Relaxed crystal structures

KNiO2 (P-1), relaxed in r2SCAN+U:
{"group": "P-1", "cell": {"a": 6.2, "b": 7.189, "c": 8.309, "alpha": 77.25, "beta": 88.98, "gamma": 80.18}, "sites": [["K", "2i", 0.0251, 0.4484, 0.2651], ["K", "2i", 0.1519, 0.1138, 0.6219], ["K", "2i", 0.1713, 0.1327, 0.0172], ["Ni", "2i", 0.4002, 0.6722, 0.0508], ["Ni", "2i", 0.4018, 0.6741, 0.3843], ["Ni", "2i", 0.4128, 0.6754, 0.7172], ["O", "2i", 0.2079, 0.7683, 0.201], ["O", "2i", 0.2214, 0.7788, 0.8647], ["O", "2i", 0.2221, 0.7709, 0.5375], ["O", "2i", 0.3856, 0.383, 0.4441], ["O", "2i", 0.3863, 0.3834, 0.1042], ["O", "2i", 0.3926, 0.3815, 0.7751]]}

K2Ni2O3 (P21/c), relaxed in r2SCAN+U:
{"group": "P2_1/c", "cell": {"a": 5.763, "b": 6.334, "c": 6.028, "beta": 111.01}, "sites": [["K", "4e", 0.3057, 0.6388, 0.0623], ["Ni", "4e", 0.1684, 0.1153, 0.9249], ["O", "2b", 0.5, 0, 0], ["O", "4e", 0.069, 0.13, 0.2117]]}

Ni2(SeO3)F2 (Pnma), relaxed in r2SCAN+U:
{"group": "Pnma", "cell": {"a": 7.166, "b": 9.926, "c": 5.24}, "sites": [["Ni", "8d", 0.0891, 0.0626, 0.2484], ["Se", "4c", 0.8158, 0.25, 0.85], ["O", "4c", 0.1651, 0.25, 0.3906], ["O", "8d", 0.9629, 0.1203, 0.9219], ["F", "8d", 0.1607, 0.9538, 0.5702]]}

Ni2(SeO3)Cl2 (Pnma), relaxed in r2SCAN+U:
{"group": "Pnma", "cell": {"a": 8.084, "b": 9.894, "c": 6.004}, "sites": [["Ni", "8d", 0.0827, 0.0646, 0.2284], ["Se", "4c", 0.8125, 0.25, 0.9093], ["O", "4c", 0.1741, 0.25, 0.3688], ["O", "8d", 0.9489, 0.1201, 0.9577], ["Cl", "8d", 0.1622, 0.9291, 0.545]]}

K3Ni5O10 (Cm), relaxed in r2SCAN+U:
{"group": "Cm", "cell": {"a": 5.089, "b": 13.947, "c": 6.36, "beta": 103.33}, "sites": [["K", "2a", 0.2, 0, 0.5], ["K", "4b", 0.7835, 0.1766, 0.5046], ["Ni", "2a", -0.0113, 0, -0.0021], ["Ni", "4b", -0.0121, 0.2011, 0.0049], ["Ni", "4b", -0.0115, 0.4004, 0.002], ["O", "2a", 0.402, 0, 0.1678], ["O", "4b", 0.3875, 0.198, 0.1691], ["O", "4b", 0.3592, 0.4007, 0.1505], ["O", "2a", 0.5861, 0, 0.8357], ["O", "4b", 0.5788, 0.2001, 0.8388], ["O", "4b", 0.6221, 0.4004, 0.8507]]}

KNiO2 (P-3m1), relaxed in r2SCAN+U:
{"group": "P-3m1", "cell": {"a": 8.736, "c": 5.84}, "sites": [["K", "1a", 0, 0, 0], ["K", "2d", "1/3", "2/3", 0.4707], ["K", "3e", 0.5, 0, 0], ["Ni", "6h", 0.2777, 0, 0.5], ["O", "6i", 0.176, 0.824, 0.283], ["O", "6i", 0.183, 0.817, 0.6985]]}

Ni2(SeO3)ClF (P212121), relaxed in r2SCAN:
{"group": "P2_12_12_1", "cell": {"a": 7.586, "b": 9.858, "c": 5.684}, "sites": [["Ni", "4a", 0.0673, 0.0612, 0.4924], ["Ni", "4a", 0.894, 0.9331, 0.023], ["Se", "4a", 0.8128, 0.2506, 0.1355], ["O", "4a", 0.1702, 0.2493, 0.6248], ["O", "4a", 0.9407, 0.1122, 0.1966], ["O", "4a", 0.0288, 0.8727, 0.3139], ["Cl", "4a", 0.1569, 0.9377, 0.815], ["F", "4a", 0.8388, 0.0529, 0.683]]}

Ni4(SeO3)2ClF3 (Pc), relaxed in r2SCAN:
{"group": "Pn", "cell": {"a": 5.469, "b": 7.371, "c": 9.88, "beta": 90.24}, "sites": [["Ni", "2a", 0.235, 0.8369, 0.066], ["Ni", "2a", 0.7696, 0.1791, 0.9409], ["Ni", "2a", 0.7695, 0.6473, 0.9386], ["Ni", "2a", 0.2688, 0.3426, 0.0631], ["Se", "2a", 0.8781, 0.5601, 0.2524], ["Se", "2a", 0.6337, 0.0673, 0.2493], ["O", "2a", 0.3903, 0.9139, 0.2483], ["O", "2a", 0.1368, 0.4241, 0.2496], ["O", "2a", 0.931, 0.7062, 0.1211], ["O", "2a", 0.448, 0.298, 0.8831], ["O", "2a", 0.0695, 0.7889, 0.8818], ["O", "2a", 0.5788, 0.2218, 0.123], ["Cl", "2a", 0.5664, 0.9144, 0.9385], ["F", "2a", 0.0784, 0.0976, 0.0462], ["F", "2a", 0.4312, 0.5874, 0.0475], ["F", "2a", 0.9532, 0.412, 0.9568]]}

Ni2(PO4)F (Cc), relaxed in r2SCAN:
{"group": "Ia", "cell": {"a": 11.983, "b": 6.281, "c": 9.516, "beta": 109.05}, "sites": [["Ni", "4a", 0.19, 0.999, 0.192], ["Ni", "4a", 0.8195, 0.054, 0.7841], ["Ni", "4a", 0.1013, 0.1483, 0.4485], ["Ni", "4a", 0.9204, 0.8722, 0.5213], ["P", "4a", 0.0794, 0.652, 0.3613], ["P", "4a", 0.9221, 0.3645, 0.5953], ["O", "4a", 0.0629, 0.8394, 0.4582], ["O", "4a", 0.9402, 0.188, 0.49], ["O", "4a", 0.9598, 0.5932, 0.2414], ["O", "4a", 0.0377, 0.4008, 0.7223], ["O", "4a", 0.1696, 0.7074, 0.284], ["O", "4a", 0.8229, 0.3069, 0.6577], ["O", "4a", 0.1221, 0.4634, 0.4677], ["O", "4a", 0.8831, 0.5634, 0.4958], ["F", "4a", 0.2517, 0.0818, 0.4084], ["F", "4a", 0.7182, 0.8219, 0.6627]]}

Ni2(AsO4)Cl (I41/amd), relaxed in r2SCAN+U:
{"group": "I4_1/amd", "origin": 2, "cell": {"a": 5.43, "c": 14.59}, "sites": [["Ni", "8c", 0, 0, 0], ["Cl", "4a", 0, 0.75, 0.125], ["As", "4b", 0, 0.25, 0.375], ["O", "16h", 0, 0.5037, 0.3066]]}

K5Ni6O12 (P1), relaxed in r2SCAN+U:
{"group": "P1", "cell": {"a": 6.244, "b": 6.98, "c": 8.269, "alpha": 79.83, "beta": 91.49, "gamma": 82.64}, "sites": [["K", "1a", 0.0251, 0.4484, 0.2651], ["K", "1a", 0.9758, 0.576, 0.7768], ["K", "1a", 0.1446, 0.1163, 0.64], ["K", "1a", 0.8595, 0.8722, 0.3702], ["K", "1a", 0.1335, 0.0967, 0.025], ["Ni", "1a", 0.4196, 0.6655, 0.076], ["Ni", "1a", 0.594, 0.3182, 0.963], ["Ni", "1a", 0.4151, 0.664, 0.4098], ["Ni", "1a", 0.5973, 0.3175, 0.6294], ["Ni", "1a", 0.4263, 0.6691, 0.7412], ["Ni", "1a", 0.5823, 0.3114, 0.2974], ["O", "1a", 0.2361, 0.761, 0.2235], ["O", "1a", 0.7852, 0.2396, 0.8137], ["O", "1a", 0.2541, 0.7806, 0.887], ["O", "1a", 0.768, 0.2192, 0.1489], ["O", "1a", 0.239, 0.7627, 0.5609], ["O", "1a", 0.7727, 0.2201, 0.4773], ["O", "1a", 0.3862, 0.368, 0.4559], ["O", "1a", 0.6231, 0.6076, 0.585], ["O", "1a", 0.3834, 0.369, 0.1135], ["O", "1a", 0.6195, 0.5905, 0.9266], ["O", "1a", 0.392, 0.3712, 0.7847], ["O", "1a", 0.6154, 0.6011, 0.2571]]}
